Relaxed point defects in Ga3VO7 (R3m)

Each is one defect in a periodic cell, named by the atoms that it adds and removes. Nearby atoms may have rearranged, and its site needn't be the most stable one. Unless it was free, the lattice is the bulk crystal's, which may come from another functional.

Ga in place of one V atom (Ga19O42V5, charge -1, atomic moments summing to 0.9 μB), loosely relaxed in r2SCAN:
66
Lattice="0 9.3225 2.3137 -8.0735 4.6612 -2.3137 0 -4.6612 9.2547" pbc="T T T"
O -5.354 3.11 -1.078
O -8.014 7.78 -1.065
V -3.976 2.339 -0.521
V -8.046 9.358 -0.507
Ga -5.586 6.104 0.038
O -4.011 5.157 0.715
O -5.598 7.945 0.723
O -1.533 0.898 0.798
O -8.062 12.187 0.776
O -4.025 2.319 1.262
O -1.335 5.509 1.279
O -3.922 10.071 1.275
O -6.63 5.565 1.424
Ga -5.585 1.461 2.259
Ga -4.056 4.087 2.28
Ga -6.563 8.423 2.277
Ga -1.508 8.448 2.306
Ga -2.51 1.443 2.363
Ga -8.065 11.098 2.353
O -4.089 0.477 2.998
O -2.444 3.29 2.989
O -6.452 10.214 2.988
O -5.573 3.207 3.057
O -8.062 4.659 3.635
O -0.014 4.665 3.588
O -4.058 5.38 3.623
O -5.459 7.745 3.612
O -2.692 7.773 3.56
O -0.014 -1.751 3.786
O -1.622 0.879 3.863
Ga -0.068 0.016 4.074
V -4.059 6.979 4.112
Ga -4.017 -0.55 4.589
Ga -6.58 3.789 4.572
Ga -1.541 3.765 4.586
Ga -8.067 6.369 4.579
O -8.065 2.784 5.348
O -1.604 5.555 5.339
O -2.476 -1.438 5.371
O -0.018 2.857 5.355
O -6.486 5.566 5.396
O -4.072 0.728 5.932
O -5.448 3.109 5.905
O -2.701 3.13 5.891
O -4.023 7 5.898
O -6.736 10.105 5.869
V -4.067 2.328 6.43
Ga -1.469 -0.86 6.9
Ga -8.059 1.749 6.932
Ga -5.552 6.13 6.934
Ga -2.507 6.11 6.911
O -5.619 7.931 7.64
O -6.496 0.896 7.691
O -1.602 0.927 7.666
O -4.037 5.167 7.657
O -4.057 2.337 8.222
O -0.001 3.052 8.198
O -1.414 5.409 8.236
O -2.59 -1.516 8.251
O -6.658 5.532 8.308
V -0.014 4.636 8.732
Ga -2.517 1.453 9.228
Ga -4.018 4.089 9.228
Ga -6.543 8.442 9.236
O -2.442 3.24 9.976
O 0 4.641 10.533

V in place of one O atom (Ga18O41V7, charge +1, atomic moments summing to 3.5 μB), loosely relaxed in r2SCAN:
66
Lattice="0 9.3225 2.3137 -8.0735 4.6612 -2.3137 0 -4.6612 9.2547" pbc="T T T"
O -5.267 3.414 -0.947
V -3.985 2.412 -0.494
Ga -5.421 6.073 -0.003
O -5.598 7.905 0.618
O -7.992 12.224 0.812
O -1.491 0.966 0.876
O -4.073 5.154 1.016
O -2.448 7.946 0.969
O -0.431 3.374 1.066
O -6.761 5.477 1.15
O -4.099 10.19 1.189
O -4.045 2.244 1.304
O -8.007 3.014 1.353
V -0.35 4.921 1.687
V -8.049 4.627 1.786
V -2.787 6.207 2.074
Ga -6.588 8.481 2.128
Ga -5.573 1.275 2.26
Ga -8.064 11.058 2.332
Ga -2.529 1.406 2.403
Ga -4.159 3.866 2.44
Ga -1.425 8.575 2.514
O -6.451 10.229 2.927
O -4.055 0.365 3.024
O -8.049 7.527 2.974
O -2.472 3.175 3.103
O -5.607 2.989 3.204
O -5.452 7.812 3.444
O -7.852 4.619 3.548
O -0.085 4.72 3.495
O -2.642 7.542 3.519
O -3.86 5.349 3.553
O -1.462 0.674 3.735
V -4.251 6.969 4.241
Ga -7.917 6.416 4.472
Ga -1.523 3.794 4.631
Ga -3.974 -0.603 4.686
Ga -6.472 3.771 4.69
O -6.29 5.697 5.25
O -7.982 2.779 5.324
O -2.413 -1.468 5.429
O -1.509 5.53 5.464
O -6.856 9.777 5.676
O -4.121 0.828 5.86
O -2.694 3.162 5.932
O -3.987 6.968 6.032
O -5.431 3.258 6.147
V -4.038 2.366 6.513
Ga -1.417 -0.966 6.917
Ga -8.034 1.873 6.994
Ga -5.549 6.118 7.009
Ga -2.52 6.075 6.973
O -1.444 0.855 7.385
O -6.449 1.054 7.669
O -4.078 5.125 7.721
O -5.583 7.911 7.748
O -7.122 5.714 7.947
O -2.535 -1.537 8.319
O -3.774 2.247 8.309
O -0.347 2.872 8.324
O -8.034 9.347 8.252
O -1.5 5.37 8.391
V -0.112 4.536 8.793
Ga -1.833 1.647 9.004
Ga -3.987 4.068 9.281
Ga -6.487 8.538 9.29

V in place of one O atom (Ga18O41V7, charge +3), loosely relaxed in r2SCAN:
66
Lattice="0 9.3225 2.3137 -8.0735 4.6612 -2.3137 0 -4.6612 9.2547" pbc="T T T"
O -5.696 2.924 -0.892
V -4.17 2.194 -0.471
Ga -5.574 6.077 0.013
O -5.573 7.876 0.488
O -1.634 1.071 0.713
O -8.066 12.426 0.665
O -4.026 5.261 0.752
O -6.718 5.029 1.134
O -4.027 2.369 1.273
O -0.112 3.156 1.383
O -7.751 9.584 1.415
O -4.356 9.842 1.422
O -1.436 5.643 1.506
V -0.064 4.744 1.936
Ga -6.034 8.794 2.02
Ga -7.391 11.41 2.04
Ga -4.073 4.128 2.248
Ga -1.528 8.635 2.35
Ga -2.401 1.6 2.375
Ga -5.464 1.482 2.616
O -2.441 3.392 2.997
O -5.647 3.285 3.078
O -3.93 0.67 3.241
O -5.613 7.471 3.262
O -6.33 10.203 3.314
O -2.91 7.88 3.369
O -1.281 0.558 3.451
O -3.872 5.312 3.747
V -4.174 6.997 3.992
V -0.026 -0.32 4.089
V -8.058 9.584 4.28
Ga -2.255 4.376 4.644
Ga -3.96 -0.562 4.678
Ga -6.546 3.784 4.682
O -2.367 -1.47 5.265
O -6.422 5.557 5.339
O -2.636 2.825 5.65
O -6.942 9.866 5.729
O -0.026 0.076 5.836
O -5.383 2.921 5.849
O -4.115 7.147 5.771
O -0.134 7.247 5.969
O -0.022 3.285 6.1
O -3.976 0.502 6.211
V -3.981 2.178 6.414
O -8.015 7.333 6.415
Ga -2.663 6.142 6.75
Ga -1.585 -0.891 6.915
Ga -8.05 1.889 6.957
Ga -5.673 6.209 6.951
Ga -0.007 1.644 7.09
O -4.127 5.289 7.623
O -0.048 -1.725 7.68
O -6.435 1.018 7.676
O -5.565 7.951 7.7
O -1.568 0.804 7.777
O -1.456 5.121 7.752
O -2.93 -1.751 7.97
O -3.809 2.409 8.184
O -6.797 5.476 8.216
O -8.018 9.566 8.199
V -0.348 4.279 8.88
Ga -3.975 4.123 9.076
Ga -6.501 8.641 9.164
Ga -2.451 1.517 9.299
O -2.203 3.542 9.827

V in place of one O atom (Ga18O41V7, charge -1), loosely relaxed in r2SCAN:
66
Lattice="0 9.3225 2.3137 -8.0735 4.6612 -2.3137 0 -4.6612 9.2547" pbc="T T T"
O -5.305 3.03 -1.188
O -7.95 7.772 -1.027
V -3.918 2.312 -0.56
Ga -5.613 6.089 0.076
O -4.038 5.133 0.653
O -5.648 7.926 0.718
O -1.502 0.92 0.833
O -8.072 12.23 0.886
O -3.919 2.305 1.221
O -1.484 5.368 1.291
O -3.89 10.003 1.331
O -6.626 5.392 1.479
O -8.064 3.006 1.645
V -0.044 4.687 1.818
Ga -3.85 4.087 2.223
V -8.07 4.822 2.2
Ga -5.42 1.497 2.297
Ga -6.578 8.495 2.279
Ga -1.516 8.477 2.343
Ga -2.416 1.378 2.415
O -4.02 0.434 2.983
O -2.304 3.216 2.993
O -5.278 3.232 3.082
O -6.5 10.26 3.118
O -3.776 5.461 3.49
O -5.374 7.752 3.485
O -0.012 4.801 3.606
O -6.626 1.046 3.705
O -2.61 7.892 3.723
O -1.505 0.657 3.878
V -3.999 7.01 4.083
Ga -6.528 3.867 4.481
Ga -1.525 3.837 4.614
Ga -0.014 6.498 4.738
O -0.014 2.803 5.113
O -6.527 5.603 5.308
O -2.829 -1.492 5.447
O -8.049 2.788 5.391
O -1.557 5.59 5.491
V -0.021 -2.401 5.609
O -4.191 0.83 5.835
O -2.762 3.205 5.846
O -4.135 6.917 5.858
O -5.511 3.222 5.952
V -4.131 2.403 6.408
V -8.01 9.258 6.432
Ga -0.024 1.665 6.724
Ga -1.551 -0.791 6.8
Ga -5.642 6.118 6.892
Ga -4.183 8.769 6.896
Ga -8.04 1.743 6.954
Ga -2.662 6.084 7.007
O -5.833 7.976 7.522
O -1.606 0.953 7.633
O -6.492 0.877 7.741
O -0.013 3.271 7.723
O -4.154 5.139 7.707
O -2.537 -1.538 8.234
O -4.068 2.348 8.21
O -6.833 5.622 8.225
O -1.416 5.626 8.375
Ga -2.543 1.447 9.193
Ga -4.043 4.048 9.269
Ga -6.58 8.436 9.265
O -2.437 3.203 10.004
O -0.027 4.614 10.581

V in place of one O atom (Ga18O41V7, charge +2, atomic moments summing to 0.9 μB), loosely relaxed in r2SCAN:
66
Lattice="0 9.3225 2.3137 -8.0735 4.6612 -2.3137 0 -4.6612 9.2547" pbc="T T T"
V -4.115 2.193 -0.521
Ga -5.587 6.056 0.01
O -5.636 7.848 0.455
O -1.62 1.048 0.716
O -4.028 5.287 0.766
O -6.742 5.016 1.129
O -4.008 2.367 1.336
O -0.13 3.15 1.372
O -7.748 9.589 1.41
O -4.41 9.775 1.425
O -5.746 12.247 1.43
O -1.439 5.63 1.498
V -0.069 4.733 1.937
Ga -6.009 8.802 2.003
Ga -7.362 11.426 2.036
Ga -4.05 4.1 2.23
Ga -1.546 8.623 2.343
Ga -2.437 1.607 2.352
Ga -5.433 1.504 2.58
O -2.396 3.403 3.01
O -0.036 7.74 2.967
O -5.653 3.294 3.087
O -5.632 7.448 3.242
O -3.94 0.662 3.272
O -6.345 10.191 3.329
O -1.299 0.565 3.441
O -2.944 7.871 3.355
O -3.87 5.301 3.741
V -4.197 6.979 3.987
V -0.054 -0.318 4.087
V -8.046 9.604 4.286
Ga -2.239 4.383 4.645
Ga -3.965 -0.564 4.693
Ga -6.535 3.788 4.68
Ga -8.069 6.321 4.77
O -2.363 -1.464 5.26
O -6.405 5.568 5.323
O -2.63 2.834 5.655
O -6.933 9.882 5.728
O -0.031 0.089 5.834
O -4.123 7.144 5.767
O -5.369 2.939 5.86
O -0.148 7.249 5.961
O -0.027 3.303 6.102
O -3.975 0.507 6.222
V -3.974 2.184 6.419
O -7.987 7.342 6.41
Ga -2.662 6.142 6.749
Ga -1.574 -0.879 6.933
Ga -8.054 1.88 6.949
Ga -5.671 6.212 6.949
O -4.129 5.291 7.628
O -0.014 -1.714 7.681
O -6.444 1.009 7.669
O -5.567 7.946 7.708
O -1.556 0.844 7.769
O -1.451 5.136 7.764
O -2.788 -1.692 8.053
O -3.819 2.413 8.185
O -6.81 5.46 8.192
O -8.014 9.561 8.194
V -0.333 4.285 8.878
Ga -4.013 4.119 9.097
Ga -6.505 8.603 9.203
Ga -2.452 1.528 9.297
O -2.207 3.531 9.822

V in place of one O atom (Ga18O41V7, charge +4, atomic moments summing to 2.7 μB), loosely relaxed in r2SCAN:
66
Lattice="0 9.3225 2.3137 -8.0735 4.6612 -2.3137 0 -4.6612 9.2547" pbc="T T T"
O -8.039 7.796 -0.84
V -4.119 2.273 -0.496
Ga -5.611 6.08 0.013
O -8.008 12.436 0.466
O -1.592 1.004 0.663
O -4.074 5.287 0.846
O -5.695 7.842 0.771
O -6.836 5.121 1.097
O -4.14 2.362 1.262
O -1.46 5.432 1.298
O -5.652 12.281 1.285
O -4.016 9.969 1.441
Ga -7.302 11.444 1.828
V -0.162 4.702 2.038
Ga -2.501 1.33 2.248
Ga -1.526 8.587 2.239
Ga -4.01 4.088 2.293
Ga -5.518 1.5 2.435
Ga -6.301 8.229 2.453
O -2.39 3.1 2.821
O -4.061 0.487 3.03
O -6.294 10.079 2.984
O -5.589 3.287 3.123
O -7.935 7.808 3.328
O -1.428 0.444 3.519
O -8.054 4.714 3.528
O -5.239 7.158 3.502
O -2.578 7.778 3.57
O -0.411 5.035 3.909
O -3.389 5.113 3.881
V -0.062 -0.33 4.077
V -3.761 6.79 4.189
Ga -1.886 3.881 4.378
Ga -3.971 -0.528 4.6
Ga -8.057 6.44 4.65
Ga -6.556 3.845 4.679
O -2.41 -1.327 5.496
O -6.529 5.589 5.457
O -7.076 10.071 5.525
O -2.569 3.077 5.841
O -0.022 7.279 5.808
O -4.138 0.762 5.935
O -5.32 3.219 5.935
O -3.833 6.977 5.949
V -0.053 5.191 6.137
O -7.994 7.576 6.213
V -3.997 2.355 6.444
Ga -8.068 1.912 6.989
Ga -1.522 -0.739 7.057
Ga -5.839 6.147 7.092
Ga -2.873 6.265 7.44
O -1.527 5.067 7.504
O -6.457 1.035 7.625
O -5.562 7.956 7.607
O -1.608 1.026 7.673
O -0.022 -1.658 7.759
O -4.325 5.271 7.911
O -8.063 9.635 8.056
O -2.847 -1.499 8.167
O -4.035 2.377 8.253
O -6.865 5.583 8.558
V -0.283 4.519 8.708
Ga -6.465 8.698 9.063
Ga -2.528 1.545 9.257
Ga -4.131 4.044 9.316
O -2.323 3.422 9.845

V in place of one Ga atom (Ga17O42V7, charge +2), loosely relaxed in r2SCAN:
66
Lattice="0 9.3225 2.3137 -8.0735 4.6612 -2.3137 0 -4.6612 9.2547" pbc="T T T"
O -5.364 3.023 -1.108
O -8.039 7.768 -1.043
V -3.992 2.274 -0.524
V -8.04 9.323 -0.487
Ga -5.619 6.162 -0.025
O -1.581 0.961 0.723
O -3.948 5.198 0.7
O -5.649 7.934 0.724
O -4.053 2.357 1.272
O -1.436 5.481 1.271
O -3.869 9.985 1.303
O -6.522 5.377 1.389
V -8.01 4.688 1.826
Ga -5.553 1.445 2.3
Ga -2.508 1.479 2.309
Ga -4.075 4.045 2.341
Ga -6.542 8.478 2.321
Ga -1.489 8.493 2.348
Ga -8.07 11.102 2.329
O -2.444 3.279 3.028
O -8.06 7.518 3.017
O -0.002 7.485 3.049
O -6.471 10.268 3.012
O -4.01 0.55 3.08
O -5.65 3.226 3.066
O -1.215 0.882 3.51
O -4.084 5.441 3.537
O -2.713 7.837 3.544
O -0.01 -1.565 3.645
O 0 4.673 3.578
O -5.469 7.818 3.679
V -4.06 7.016 4.102
Ga -6.564 3.769 4.636
Ga -1.528 3.788 4.621
Ga -7.983 6.459 4.571
O -2.466 -1.444 5.338
O -1.574 5.573 5.348
O -6.504 5.55 5.372
O -5.421 3.058 5.919
O -2.64 3.068 5.924
O -4.028 6.988 5.888
O -6.743 10.074 5.854
O -0.1 0.062 5.959
O -4.003 0.682 5.995
V -4.031 2.294 6.442
Ga -1.53 -0.967 6.889
Ga -8.069 1.742 6.911
Ga -5.55 6.139 6.903
Ga -2.523 6.095 6.91
Ga -4.042 8.745 6.929
O -4.068 5.155 7.637
O -5.646 7.918 7.627
O -0.007 -1.834 7.666
O -6.521 0.884 7.695
O -1.689 0.951 7.836
O -0.068 3.019 8.247
O -6.716 5.5 8.244
O -2.643 -1.508 8.26
O -4.051 2.329 8.256
O -1.438 5.405 8.26
V -0.027 4.63 8.729
Ga -4.098 4.104 9.195
Ga -6.549 8.423 9.23
V -2.505 1.435 9.321
O -2.449 3.129 9.97
O -0.018 4.645 10.529

V in place of one Ga atom (Ga17O42V7, charge +1, atomic moments summing to 0.9 μB), loosely relaxed in r2SCAN:
66
Lattice="0 9.3225 2.3137 -8.0735 4.6612 -2.3137 0 -4.6612 9.2547" pbc="T T T"
O -5.381 3.037 -1.095
O -8.024 7.754 -1.036
V -4.002 2.293 -0.521
V -8.068 9.334 -0.498
Ga -5.583 6.139 -0.016
O -1.588 0.944 0.72
O -3.974 5.197 0.712
O -5.621 7.912 0.744
O -4.048 2.353 1.272
O -1.402 5.46 1.275
O -3.906 10.006 1.316
O -6.556 5.379 1.369
V -8.021 4.67 1.809
Ga -5.552 1.456 2.299
Ga -2.511 1.475 2.305
Ga -4.055 4.076 2.312
Ga -6.548 8.468 2.313
Ga -1.517 8.468 2.325
O -2.458 3.264 3.042
O -8.066 7.507 3.028
O -6.474 10.259 3.022
O -4.018 0.542 3.076
O -5.63 3.236 3.056
O -0.012 7.501 3.061
O -1.247 0.861 3.524
O -0.01 -1.587 3.636
O -0.007 4.667 3.593
O -4.073 5.433 3.566
O -2.709 7.835 3.584
O -5.469 7.813 3.675
V -4.064 7.012 4.116
Ga -6.562 3.774 4.62
Ga -1.524 3.788 4.616
Ga -8.018 6.438 4.585
Ga -0.001 6.422 4.63
O -2.463 -1.435 5.342
O -6.506 5.553 5.374
O -1.582 5.572 5.359
O -0.053 0.033 5.929
O -5.423 3.069 5.907
O -2.646 3.089 5.923
O -4.041 6.987 5.904
O -6.732 10.091 5.869
O -4.001 0.694 5.978
V -4.035 2.306 6.431
Ga -1.519 -0.934 6.896
Ga -5.565 6.129 6.928
Ga -2.528 6.1 6.92
Ga -4.047 8.743 6.93
O -5.647 7.925 7.639
O -0.004 -1.836 7.661
O -6.511 0.886 7.695
O -1.612 0.92 7.742
O -4.059 5.16 7.66
O -2.649 -1.504 8.248
O -4.051 2.336 8.233
O -0.058 3.037 8.246
O -1.425 5.421 8.26
O -6.702 5.496 8.264
V -0.02 4.643 8.737
Ga 0 -2.911 9.24
V -2.505 1.444 9.227
Ga -4.067 4.091 9.22
Ga -6.563 8.429 9.238
O -2.464 3.161 9.988
O -0.018 4.651 10.533
